Relaxed structures from a DFT study of one Cl2 molecule in organosilicate glass (SiCOH) with two methyl groups to three Si (modelled as Si27C18O45H54)

They can include metastable forms, forms that only their symmetry keeps from distorting, and reference structures, such as a clean host or a free molecule. Many lattices were held, and may come from another functional. Learned potentials proposed many of the starting structures, and made any amorphous part.

A cell of the film with one added Cl2 (18 C, 2 Cl, 54 H, 45 O and 27 Si atoms), relaxed in r2SCAN+rVV10:
146
Lattice="12.0639 -0.3809 0.3076 -0.384 12.4813 -0.1706 0.303 -0.1637 11.7878" pbc="T T T"
Si 6.615 0.737 0.201
Si 3.928 2.416 0.331
C 11.866 2.923 0.289
H 6.497 10.804 0.272
C 5.67 11.511 0.409
H 0.461 2.638 0.55
Si 7.448 5.102 0.719
O 8.925 8.961 0.688
O 11.595 11.808 0.654
O 2.929 1.205 0.774
O 2.225 7.962 0.855
O 0.258 9.698 0.874
O 1.202 5.531 0.976
O 8.329 3.787 1.139
Si 11.756 4.577 1.081
O 8.172 6.472 1.157
O 7.632 1.213 1.384
H 5.342 11.423 1.448
Si 0.089 11.184 1.492
O 6.071 5.006 1.56
O 4.008 3.365 1.651
O 3.693 5.986 1.672
Si 2.2 6.58 1.684
Si 8.634 7.86 1.857
O 1.544 11.706 1.985
Si 8.233 2.498 2.118
Si 4.614 4.759 2.166
Si 2.62 0.692 2.3
H 10.967 7.299 2.32
O 11.043 4.516 2.545
O 9.74 2.218 2.686
O 7.388 8.488 2.718
C 10.098 7.581 2.918
H 4.953 1.219 2.955
O 1.538 1.704 2.982
O 11.129 10.78 3.035
O 1.726 6.814 3.209
H 4.146 12.024 3.188
C 4.154 0.569 3.324
O 7.31 2.829 3.421
H 10.359 8.492 3.459
Si 10.505 3.383 3.557
H 9.92 6.784 3.646
O 4.658 4.665 3.785
H 9.017 0.043 4.114
H 8.368 10.786 4.091
O 5.895 6.899 4.192
Si 6.775 8.256 4.187
O 3.194 8.762 4.255
H 3.948 0.884 4.351
Si 0.699 1.936 4.36
O 11.71 2.764 4.408
Si 1.946 7.743 4.501
Si 10.704 11.345 4.504
C 8.893 11.639 4.533
O 9.376 4.003 4.565
O 5.755 9.461 4.583
Si 7.85 3.458 4.833
O 0.598 8.569 4.762
Si 5.543 5.481 4.865
O 11.931 0.21 5.02
O 6.902 4.703 5.238
O 7.98 8.128 5.24
Si 4.293 9.374 5.304
H 2.849 11.347 5.398
H 2.462 3.218 5.49
O 11.131 10.251 5.617
H 8.528 11.764 5.557
C 1.79 2.398 5.769
O 2.314 6.833 5.808
H 4.522 11.79 5.776
C 3.756 11.023 5.919
H 6.938 1.511 5.955
H 2.4 1.552 6.105
C 7.76 2.202 6.175
O 4.687 5.684 6.22
Si 11.65 8.825 6.168
H 8.671 1.608 6.279
O 10.388 7.806 6.311
O 4.369 8.299 6.549
H 1.186 2.731 6.62
Si 8.805 7.993 6.63
Si 3.656 6.835 6.751
H 3.534 10.964 6.987
H 7.555 2.696 7.131
H 8.517 5.63 7.197
H 1.236 10.214 7.345
O 8.65 9.412 7.405
C 0.464 9.445 7.461
C 8.213 6.582 7.642
H 7.122 6.571 7.74
H 5.921 10.854 7.672
H 0.952 8.523 7.793
Cl 5.397 1.26 8.187
H 11.949 6.086 8.248
H 9.092 2.392 8.535
C 3.294 6.506 8.515
H 5.736 9.283 8.461
H 10.739 1.745 8.585
H 2.948 5.476 8.649
H 8.649 6.653 8.643
H 11.849 9.388 8.564
C 6.195 10.272 8.557
Si 8.016 10.155 8.69
O 8.711 11.635 8.731
H 12.191 -0.37 8.844
H 10.861 4.874 8.923
H 0.534 5.146 8.928
H 2.534 7.177 8.926
C 11.761 5.465 9.129
H 4.207 6.624 9.111
C 9.839 1.926 9.18
Cl 4.137 0.193 9.286
H 1.149 11.952 9.281
H 5.768 10.768 9.43
C 0.619 0.065 9.515
H 0.908 1.103 9.705
H 2.124 10.105 9.751
H 3.092 2.649 9.945
Si 9.199 0.388 9.961
H 10.092 2.643 9.968
O 8.39 9.304 10.035
H 4.446 3.758 10.199
H 8.416 4.923 10.157
H 6.836 5.691 10.346
H 6.985 3.917 10.426
O 10.226 7.431 10.445
H 3.59 9.374 10.419
O 7.724 0.647 10.581
C 3.614 3.247 10.696
C 7.465 4.866 10.695
Si 11.516 6.456 10.659
O 0.748 7.761 10.69
C 2.642 9.855 10.683
O 10.835 9.977 10.704
H 0.511 3.233 10.755
Si 9.668 8.875 10.929
Si 11.192 11.545 10.985
H 2.927 4.011 11.072
O 10.195 -0.072 11.176
H 2.865 10.78 11.227
H 5.147 11.031 11.555
Si 1.592 8.723 11.692
O 5.716 1.656 11.845
O 11.241 5.467 11.928
H 11.192 2.274 12.011

A cell of the film with one added Cl2 (18 C, 2 Cl, 54 H, 45 O and 27 Si atoms), relaxed in r2SCAN+rVV10:
146
Lattice="12.0639 -0.3809 0.3076 -0.384 12.4813 -0.1706 0.303 -0.1637 11.7878" pbc="T T T"
C 0.279 3.52 0.118
Si 3.97 2.169 0.409
Si 7.519 5.028 0.542
O 9.045 8.801 0.479
O 11.53 11.873 0.513
Si 6.624 0.451 0.589
O 5.463 1.585 0.673
H 4.793 10.941 0.713
H 0.789 2.877 0.841
Si -0.078 5.185 0.809
O 2.389 8.328 0.827
H 6.518 10.546 0.828
O 8.272 3.625 0.91
O 0.2 9.806 0.87
O 3.889 3.666 1.035
O 8.386 6.296 1.026
C 5.759 11.293 1.091
O 2.908 1.237 1.196
O 1.275 5.961 1.224
O 6.118 5.046 1.341
O 7.902 1.024 1.425
Si -0.131 11.287 1.449
O 3.834 6.256 1.526
Si 2.41 6.981 1.719
Si 8.741 7.739 1.68
Si 4.604 4.87 1.828
Si 8.309 2.45 2.026
H 5.71 11.309 2.184
O 1.188 11.845 2.201
H 11.081 7.392 2.333
O 7.412 8.321 2.442
O 11.068 4.717 2.453
Si 2.384 0.744 2.643
O 9.825 2.387 2.62
C 10.145 7.619 2.845
O 10.724 10.888 2.823
O 1.376 1.875 3.24
O 7.32 2.797 3.276
O 2.185 7.351 3.271
H 10.277 8.577 3.349
H 4.005 12.103 3.307
O 4.585 4.562 3.431
Si 10.45 3.643 3.467
H 9.971 6.849 3.6
C 3.758 0.446 3.82
H 4.381 1.341 3.935
O 5.863 6.766 3.9
Si 6.741 8.12 3.89
H 8.472 -0.198 3.976
H 8.077 10.548 4.106
O 5.73 9.353 4.191
O 9.212 4.323 4.286
Si 10.33 11.465 4.301
Si 0.302 2.076 4.446
C 8.503 11.495 4.443
O 11.567 3.086 4.482
Si 5.389 5.385 4.577
Si 1.998 8.226 4.605
O 3.09 9.445 4.647
O 11.303 0.476 4.711
Si 7.819 3.52 4.659
O 0.495 8.789 4.683
H 3.358 0.169 4.801
O 7.902 8.028 5.001
O 6.674 4.566 5.109
Si 4.578 9.543 5.331
O 11.039 10.53 5.424
H 8.18 11.662 5.475
H 4.967 11.955 5.453
H 9.043 1.675 5.651
O 4.436 5.686 5.845
O 2.308 7.274 5.899
C 8.214 2.312 5.978
Si 11.53 9.12 6.044
C 1.122 2.207 6.087
H 1.853 3.023 6.082
O 10.23 8.169 6.248
C 4.882 11.142 6.177
H 7.376 1.666 6.254
H 1.636 1.281 6.365
O 4.685 8.282 6.383
Si 8.623 8.042 6.452
Si 3.748 6.952 6.606
H 5.838 11.077 6.704
H 0.386 2.424 6.869
Cl 4.646 2.511 6.871
H 8.546 2.852 6.868
H 8.724 5.641 6.865
H 4.104 11.401 6.903
O 8.045 9.359 7.23
H 1.192 10.483 7.156
C 0.368 9.777 7.317
C 8.292 6.499 7.389
H 7.22 6.314 7.514
H 0.798 8.842 7.69
H 0.477 6.49 7.887
Cl 5.818 3.576 8.07
C 3.591 6.571 8.393
H 8.755 6.569 8.378
H 11.787 9.797 8.408
H 3.177 5.57 8.544
H 10.024 1.758 8.611
H 5.422 9.133 8.607
H 11.92 -0.226 8.734
C 0.157 5.891 8.745
Si 7.744 9.953 8.709
O 8.336 11.479 8.721
H 8.332 2.234 8.849
H 11.316 4.966 8.753
H 4.58 6.591 8.864
H 2.95 7.289 8.915
H 0.934 5.15 8.952
H 5.459 10.859 9.005
C 5.958 9.901 9.171
H 1.377 -0.066 9.303
C 9.208 1.804 9.339
C 0.35 0.295 9.395
H 0.39 1.371 9.599
H 4.429 1.279 9.848
O 8.533 9.046 9.803
H 1.918 10.593 9.87
Si 8.82 0.153 10.043
H 3.96 2.979 9.957
H 8.465 4.864 9.95
H 9.504 2.475 10.153
H 6.979 5.794 10.217
O 10.49 7.388 10.22
H 5.883 9.668 10.238
H 2.772 1.713 10.301
H 6.939 4.01 10.255
H 3.461 9.845 10.293
C 3.822 1.996 10.412
C 7.53 4.896 10.516
Si 11.826 6.518 10.54
O 10.891 9.967 10.561
O 0.956 7.924 10.65
Si 9.815 8.765 10.732
C 2.538 10.262 10.708
O 7.388 0.171 10.818
Si 11.077 11.56 10.871
H 1.22 3.442 11.019
O 9.977 -0.261 11.116
H 2.797 11.138 11.313
Si 1.641 8.983 11.68
O 11.505 5.544 11.802
H 11.714 2.478 11.924

A cell of the film with one added Cl2 (18 C, 2 Cl, 54 H, 45 O and 27 Si atoms), relaxed in r2SCAN+rVV10:
146
Lattice="12.0639 -0.3809 0.3076 -0.384 12.4813 -0.1706 0.303 -0.1637 11.7878" pbc="T T T"
Cl 5.569 8.242 0.245
H 4.959 11.179 0.223
Si 6.768 0.73 0.326
O 5.513 1.752 0.331
Si 3.975 2.261 0.258
H 10.914 2.505 0.27
C 11.886 2.997 0.349
H 6.689 10.791 0.269
H 0.475 2.722 0.63
Si 7.531 5.106 0.65
O 8.889 8.99 0.63
C 5.928 11.497 0.618
O 11.61 11.833 0.653
O 2.98 1.112 0.841
O 2.255 8.066 0.804
O 1.229 5.629 0.934
O 0.227 9.721 0.892
Si 11.781 4.668 1.112
O 6.001 4.994 1.166
O 8.139 6.497 1.186
O 3.825 3.521 1.269
O 8.37 3.855 1.281
O 7.869 1.235 1.41
Si 0.047 11.205 1.516
Si 2.206 6.693 1.646
O 3.696 6.1 1.707
H 5.894 11.406 1.708
Si 8.584 7.919 1.824
Si 4.596 4.782 1.9
O 1.48 11.711 2.084
Si 8.366 2.527 2.2
Si 2.615 0.669 2.371
H 10.912 7.414 2.37
O 11.106 4.64 2.598
O 7.308 8.575 2.641
O 9.888 2.305 2.744
C 10.014 7.675 2.935
O 1.571 1.745 3.016
O 11.036 10.817 3.018
O 1.659 6.974 3.136
H 4.267 12.075 3.08
H 4.829 1.361 3.198
C 4.131 0.543 3.411
O 7.432 2.75 3.516
O 4.818 4.513 3.488
H 10.234 8.589 3.487
Si 10.597 3.497 3.618
H 9.824 6.871 3.651
O 5.809 6.881 3.977
H 8.897 0.039 4.062
Si 6.657 8.256 4.085
H 8.286 10.789 4.164
Si 0.702 1.982 4.376
O 3.005 8.912 4.361
H 3.878 0.61 4.472
O 11.829 2.912 4.461
Si 1.795 7.827 4.485
O 5.613 9.421 4.53
Si 10.623 11.419 4.476
C 8.807 11.68 4.529
O 9.437 4.068 4.621
Si 5.527 5.428 4.617
O 0.399 8.56 4.766
O 11.814 0.316 4.94
Si 7.907 3.522 4.879
O 6.924 4.79 5.105
O 7.839 8.103 5.163
Si 4.216 9.341 5.372
H 2.501 3.087 5.629
O 11.09 10.365 5.617
H 8.466 11.867 5.553
O 2.178 6.831 5.721
H 2.945 11.394 5.701
C 1.773 2.296 5.841
O 4.537 5.563 5.885
H 2.32 1.399 6.15
H 4.659 11.675 6.054
H 6.825 1.834 6.238
Si 11.519 8.91 6.177
C 3.836 10.963 6.166
C 7.754 2.409 6.331
H 8.582 1.701 6.416
O 10.195 7.988 6.369
O 4.324 8.139 6.5
Si 3.568 6.68 6.567
Si 8.591 8.096 6.601
H 1.159 2.618 6.69
H 8.342 5.739 7.202
H 3.636 10.834 7.234
H 7.689 2.994 7.253
O 8.272 9.532 7.301
H 1.189 10.232 7.3
C 0.394 9.491 7.441
C 8.04 6.693 7.644
H 6.95 6.681 7.764
H 0.863 8.552 7.754
H 0.009 6.432 7.977
H 2.587 5.178 8.17
H 5.749 11.288 8.22
C 3.208 6.076 8.258
H 0.232 -0.018 8.534
H 10.712 1.689 8.499
H 5.542 9.55 8.515
H 9.132 2.475 8.607
H 8.496 6.775 8.634
H 11.825 9.455 8.572
H 4.139 5.758 8.741
Si 7.89 10.236 8.706
O 8.661 11.68 8.721
C 6.072 10.451 8.845
H 10.833 4.96 8.899
H 2.683 6.792 8.895
H 0.462 5.071 9.016
C 9.885 1.931 9.176
C 11.771 5.464 9.157
H 1.267 12.163 9.383
C 0.657 0.136 9.532
H 0.785 1.212 9.687
H 3.828 1.668 9.665
H 2.032 10.226 9.739
H 4.554 3.264 9.918
O 8.427 9.313 9.941
H 5.773 10.666 9.873
Si 9.205 0.416 9.966
H 10.267 2.603 9.951
H 7.282 5.556 10.124
H 8.89 4.823 10.224
C 3.832 2.545 10.32
H 2.84 3.006 10.283
H 7.447 3.801 10.335
O 10.237 7.457 10.419
H 3.521 9.533 10.386
Cl 4.988 7.172 10.508
O 7.747 0.688 10.635
C 7.87 4.775 10.612
Si 11.529 6.496 10.663
O 0.756 7.814 10.671
C 2.566 9.988 10.664
O 10.856 10 10.691
H 0.551 3.301 10.823
Si 9.675 8.904 10.88
Si 11.222 11.567 10.977
O 10.215 -0.069 11.155
H 2.773 10.922 11.198
Si 1.576 8.807 11.67
O 11.24 5.537 11.954

A cell of the film with one added Cl2 (18 C, 2 Cl, 54 H, 45 O and 27 Si atoms), relaxed in r2SCAN+rVV10:
146
Lattice="12.0639 -0.3809 0.3076 -0.384 12.4813 -0.1706 0.303 -0.1637 11.7878" pbc="T T T"
H 4.876 11.064 0.052
O 5.419 1.659 0.155
Si 6.66 0.624 0.264
Si 3.941 2.313 0.307
H 6.595 10.687 0.267
H 0.541 2.648 0.487
C 5.799 11.389 0.541
Si 7.476 5.072 0.625
O 8.959 8.93 0.639
O 11.62 11.803 0.63
O 2.905 1.167 0.819
O 2.29 7.984 0.794
O 0.301 9.695 0.835
O 1.285 5.548 0.925
O 8.348 3.743 1.022
Si 11.842 4.596 1.015
O 8.228 6.426 1.06
O 7.732 1.161 1.364
O 3.994 3.406 1.506
O 6.105 4.988 1.476
Si 0.085 11.166 1.473
Si 2.259 6.615 1.644
H 5.658 11.299 1.622
O 3.754 6.028 1.679
Si 8.664 7.809 1.792
O 1.505 11.7 2.049
Si 8.282 2.495 2.054
Si 4.647 4.751 2.087
Si 2.574 0.69 2.346
H 11.004 7.288 2.28
O 11.115 4.554 2.469
O 9.789 2.266 2.64
O 7.396 8.396 2.65
C 10.119 7.543 2.868
O 1.483 1.717 2.993
O 11.074 10.732 2.971
H 4.812 1.398 3.11
H 4.213 12.124 3.118
O 1.748 6.877 3.155
O 7.336 2.85 3.332
C 4.099 0.612 3.382
H 10.351 8.454 3.421
Si 10.526 3.463 3.492
H 9.946 6.736 3.584
O 4.707 4.576 3.7
H 8.863 -0.134 3.968
H 8.329 10.599 3.956
Si 6.804 8.168 4.13
O 5.958 6.792 4.168
Si 0.586 1.938 4.335
O 3.185 8.813 4.269
H 3.859 0.761 4.439
O 11.692 2.848 4.406
O 9.364 4.139 4.42
Si 10.605 11.318 4.418
C 8.778 11.489 4.407
Si 1.939 7.782 4.47
O 5.78 9.368 4.527
O 0.579 8.593 4.723
Si 7.907 3.442 4.751
Si 5.55 5.379 4.824
O 11.715 0.259 4.89
O 8.03 8.078 5.165
O 6.868 4.567 5.274
Si 4.344 9.338 5.3
H 8.368 11.603 5.415
H 3.002 11.369 5.48
H 2.357 3.068 5.59
O 11.115 10.294 5.567
C 1.637 2.27 5.809
O 2.296 6.849 5.765
H 4.699 11.738 5.81
H 7.328 1.353 5.885
H 9.081 1.616 5.896
C 8.109 2.111 5.993
C 3.908 11.001 5.97
H 2.187 1.376 6.121
O 4.629 5.604 6.131
Si 11.652 8.878 6.133
O 10.395 7.866 6.333
O 4.412 8.226 6.511
Si 8.795 7.992 6.591
H 1.024 2.594 6.657
Si 3.65 6.784 6.69
H 8.033 2.523 7
H 3.712 10.942 7.045
H 8.556 5.62 7.14
Cl 4.77 2.116 7.245
O 8.528 9.408 7.344
H 1.266 10.297 7.267
C 0.501 9.525 7.402
C 8.229 6.562 7.59
H 7.138 6.526 7.68
H 1.002 8.608 7.73
H 5.854 10.896 7.801
H 12.03 6.111 8.173
H 10.513 1.773 8.426
C 3.308 6.439 8.457
H 5.693 9.296 8.534
H 11.902 9.465 8.519
Cl 5.983 1.373 8.649
H 2.962 5.408 8.586
H 8.657 6.634 8.594
C 6.16 10.279 8.649
Si 7.987 10.141 8.677
O 8.705 11.613 8.7
H 12.278 -0.401 8.82
H 8.924 2.481 8.764
H 10.919 4.916 8.843
H 0.589 5.155 8.847
H 2.562 7.11 8.89
H 4.235 6.546 9.033
C 11.831 5.489 9.051
C 9.757 1.929 9.203
H 1.253 12.117 9.343
C 0.654 0.113 9.508
H 5.771 10.748 9.557
H 0.807 1.185 9.675
H 2.167 10.164 9.72
H 3.298 2.224 9.812
Si 9.187 0.347 9.951
H 10.192 2.559 9.986
O 8.433 9.276 9.989
H 4.448 3.541 10.081
H 8.414 4.879 10.053
H 6.953 3.923 10.333
H 6.864 5.7 10.269
O 10.288 7.43 10.386
H 3.626 9.401 10.359
C 3.656 2.947 10.549
O 7.697 0.534 10.592
C 7.469 4.852 10.604
Si 11.592 6.473 10.588
O 0.814 7.789 10.624
C 2.689 9.893 10.642
H 0.539 3.228 10.692
O 10.874 9.975 10.668
H 2.835 3.625 10.803
Si 9.715 8.862 10.883
Si 11.226 11.543 10.957
O 10.21 -0.098 11.144
H 2.933 10.812 11.185
Si 1.647 8.748 11.641
O 11.331 5.475 11.85
H 11.253 2.29 12.003
C 12.236 2.769 12.028

A cell of the film with one added Cl2 (18 C, 2 Cl, 54 H, 45 O and 27 Si atoms), relaxed in r2SCAN+rVV10:
146
Lattice="12.0639 -0.3809 0.3076 -0.384 12.4813 -0.1706 0.303 -0.1637 11.7878" pbc="T T T"
Si 3.868 2.375 0.099
Si 1.127 8.897 0.128
C 5.774 11.625 0.249
C 11.664 2.945 0.263
O 10.808 5.677 0.363
H 0.218 2.583 0.474
O 2.952 1.118 0.583
O 8.769 9.074 0.639
Si 7.466 5.124 0.659
O 11.243 11.79 0.795
O 1.134 5.454 0.981
O 0.055 9.752 1.018
O 7.973 6.595 1.06
O 7.585 1.421 1.21
Si 11.662 4.54 1.178
O 5.968 4.951 1.237
O 1.958 7.965 1.164
H 5.589 11.543 1.322
O 3.887 3.38 1.378
O 8.361 3.959 1.377
O 3.628 5.997 1.544
Si -0.084 11.258 1.601
Si 2.108 6.479 1.756
Si 8.415 7.971 1.792
Si 4.551 4.733 1.934
O 1.414 11.797 1.882
Si 2.604 0.724 2.131
Si 8.216 2.539 2.151
H 10.717 7.382 2.328
O 7.127 8.608 2.575
O 1.628 1.891 2.736
O 9.715 2.149 2.659
O 11.1 4.393 2.702
H 4.178 11.998 2.831
C 9.836 7.668 2.906
H 4.846 1.273 3.051
C 4.094 0.489 3.186
O 1.768 6.469 3.338
O 11.133 10.963 3.282
Cl 7.508 11.63 3.34
O 7.319 2.701 3.507
H 10.087 8.564 3.478
Si 10.509 3.205 3.626
O 4.691 4.59 3.551
H 9.624 6.857 3.61
O 5.606 6.978 3.939
Si 6.48 8.341 4.023
H 3.799 0.498 4.24
Si 1.021 2.054 4.243
O 11.659 2.449 4.445
O 2.863 8.656 4.405
O 5.41 9.486 4.455
Si 5.532 5.51 4.59
Si 1.821 7.426 4.63
O 9.412 3.798 4.682
O 0.779 0.539 4.795
Si 7.8 3.54 4.833
O 7.039 4.974 4.784
Si 11.363 11.432 4.836
O 0.342 7.976 4.922
H 2.289 4.003 4.989
Cl 6.954 -0.159 5.1
O 7.672 8.176 5.091
H 9.79 0.385 5.287
Si 4.048 9.295 5.339
O -0.059 10.558 5.328
C 2.13 2.988 5.367
H 3.111 2.513 5.463
H 2.589 11.252 5.538
C 9.826 12.003 5.641
H 9.06 11.229 5.716
O 2.343 6.572 5.918
O 4.796 5.576 6.034
H 4.243 11.661 6.034
O 10.115 8.374 6.11
C 3.473 10.887 6.072
Si 11.694 8.689 6.2
H 6.28 2.536 6.449
C 7.355 2.753 6.433
H 1.686 3.067 6.366
Si 8.551 8.14 6.451
O 4.353 8.172 6.508
H 7.892 1.824 6.628
Si 3.769 6.654 6.718
H 10.456 -0.168 6.833
H 8.873 5.749 6.832
H 3.198 10.744 7.122
H 7.558 3.457 7.249
O 8.066 9.415 7.313
C 8.355 6.555 7.362
H 7.304 6.268 7.469
C 0.354 9.011 7.587
H 1.302 9.562 7.562
H 5.66 10.824 7.755
H 0.576 8 7.929
H 9.494 2.055 7.962
H 11.659 5.871 8.431
H 8.794 6.647 8.361
C 3.552 6.281 8.498
H 0.151 12.266 8.547
H 11.041 1.526 8.638
H 3.154 5.272 8.632
H 11.785 9.115 8.645
Si 7.747 10.157 8.703
C 5.932 10.44 8.744
O 8.571 11.566 8.681
C 10.002 1.77 8.883
H 5.382 9.505 8.889
H 4.504 6.341 9.036
H 2.855 6.987 8.962
H 0.67 5.292 9.148
H 11.011 4.536 9.375
C 11.735 5.357 9.392
H 10.013 2.642 9.546
H 5.601 11.166 9.486
H 3.306 2.282 9.589
C 0.756 0.017 9.766
Si 9.195 0.389 9.79
H 0.874 1.101 9.864
O 8.293 9.229 9.933
H 1.334 12.046 9.852
H 4.266 3.717 9.983
H 2.178 9.992 9.952
H 7.14 5.475 10.137
H 8.78 4.831 10.208
O 7.765 0.85 10.4
C 3.52 3.016 10.373
H 7.397 3.729 10.362
O 10.134 7.411 10.524
H 2.607 3.578 10.593
C 7.773 4.725 10.623
H 0.312 3.308 10.737
O 10.725 9.982 10.656
Si 11.414 6.45 10.845
H 3.531 9.216 10.786
O 0.625 7.778 10.874
Si 9.554 8.884 10.888
C 2.598 9.771 10.938
O 10.142 -0.046 11.043
Si 11.099 11.529 11.028
H 2.843 10.714 11.435
H 5.171 11.141 11.518
O 5.678 1.696 11.608
Si 6.944 0.707 11.798
H 6.875 10.747 11.802
H 10.964 2.361 11.95

A cell of the film (18 C, 54 H, 45 O and 27 Si atoms), relaxed in r2SCAN+rVV10:
144
Lattice="12.0639 -0.3809 0.3076 -0.384 12.4813 -0.1706 0.303 -0.1637 11.7878" pbc="T T T"
H 4.939 11.091 0.222
Si 6.737 0.647 0.323
O 5.47 1.654 0.284
Si 3.962 2.246 0.298
H 10.919 2.489 0.277
C 11.893 2.981 0.339
H 6.667 10.693 0.277
H 0.497 2.698 0.594
O 8.882 8.964 0.609
C 5.909 11.406 0.62
O 11.625 11.81 0.637
Si 7.494 5.069 0.655
O 2.931 1.102 0.824
O 2.263 8.035 0.848
O 0.241 9.702 0.893
O 1.229 5.605 0.991
Si 11.787 4.64 1.127
O 8.094 6.489 1.122
O 8.406 3.813 1.175
O 7.812 1.204 1.411
O 3.881 3.424 1.415
O 6.05 4.897 1.359
Si 0.047 11.187 1.509
O 3.738 6.045 1.605
Si 2.25 6.65 1.67
H 5.868 11.313 1.71
Si 8.556 7.892 1.797
Si 4.595 4.74 1.997
Si 8.336 2.518 2.15
O 1.471 11.698 2.095
H 10.883 7.357 2.331
Si 2.596 0.662 2.364
O 11.096 4.592 2.603
O 7.297 8.549 2.621
O 9.84 2.273 2.733
C 9.99 7.624 2.9
O 1.556 1.736 3.018
O 11.017 10.803 2.993
H 4.847 1.332 3.114
H 4.239 12.057 3.083
O 1.819 6.893 3.206
C 4.132 0.545 3.378
O 7.383 2.823 3.436
H 10.219 8.537 3.451
Si 10.563 3.453 3.615
O 4.688 4.597 3.616
H 9.798 6.824 3.619
O 5.73 6.951 4.008
H 8.929 0.044 4.119
Si 6.638 8.293 4.067
H 8.281 10.796 4.194
H 3.902 0.672 4.438
Si 0.692 1.953 4.384
O 3.018 8.955 4.377
O 11.773 2.848 4.472
Si 1.872 7.806 4.525
O 5.634 9.508 4.478
Si 10.639 11.376 4.474
O 9.408 4.048 4.606
C 8.83 11.667 4.566
Si 5.495 5.506 4.687
O 0.428 8.468 4.747
Si 7.856 3.553 4.824
O 11.856 0.253 4.961
O 6.923 4.857 5.054
O 7.813 8.115 5.151
Si 4.248 9.437 5.341
H 2.457 3.132 5.611
O 11.118 10.288 5.574
H 2.946 11.479 5.637
H 8.514 11.842 5.599
C 1.766 2.312 5.836
O 2.277 6.892 5.819
O 4.63 5.664 6.044
H 4.655 11.793 5.986
H 2.353 1.44 6.139
Si 11.532 8.831 6.138
C 3.846 11.068 6.105
H 6.683 1.9 6.158
H 8.432 1.669 6.322
C 7.642 2.422 6.255
O 10.197 7.92 6.304
O 4.409 8.278 6.501
Si 8.601 8.069 6.567
H 1.151 2.613 6.691
Si 3.668 6.823 6.679
H 7.613 2.991 7.189
H 8.363 5.715 7.18
H 3.647 10.946 7.174
O 8.339 9.506 7.285
H 1.198 10.138 7.275
C 0.379 9.423 7.418
C 8.044 6.668 7.613
H 6.954 6.64 7.719
H 0.813 8.481 7.767
H 5.786 11.193 8.086
H 12.034 6.026 8.285
C 3.381 6.443 8.449
H 0.236 -0.02 8.521
H 9.087 2.376 8.521
H 11.802 9.43 8.523
H 5.584 9.491 8.527
H 10.741 1.76 8.644
H 3.021 5.416 8.567
H 8.489 6.759 8.608
Si 7.927 10.207 8.682
O 8.695 11.651 8.715
C 6.106 10.418 8.788
H 2.649 7.115 8.905
H 10.935 4.83 8.971
H 0.601 5.12 9.016
H 4.318 6.531 9.01
C 9.814 1.933 9.202
C 11.828 5.431 9.179
H 1.264 12.072 9.349
C 0.678 0.093 9.518
H 0.86 1.159 9.695
H 3.744 1.866 9.692
H 2.117 10.147 9.741
H 5.794 10.725 9.789
O 8.438 9.275 9.923
Si 9.199 0.382 9.971
H 10.026 2.662 9.992
H 4.542 3.407 10.047
H 8.617 4.923 10.13
H 6.972 5.558 10.224
H 7.257 3.806 10.334
C 3.801 2.688 10.414
H 2.829 3.189 10.444
O 10.261 7.427 10.414
H 3.576 9.432 10.435
O 7.733 0.592 10.64
C 7.647 4.791 10.617
Si 11.553 6.467 10.676
O 0.776 7.786 10.693
C 2.626 9.916 10.682
O 10.86 9.977 10.681
H 0.527 3.297 10.802
Si 9.687 8.873 10.867
Si 11.233 11.543 10.964
O 10.233 -0.08 11.149
H 2.845 10.856 11.2
Si 1.597 8.772 11.694
O 11.255 5.517 11.97
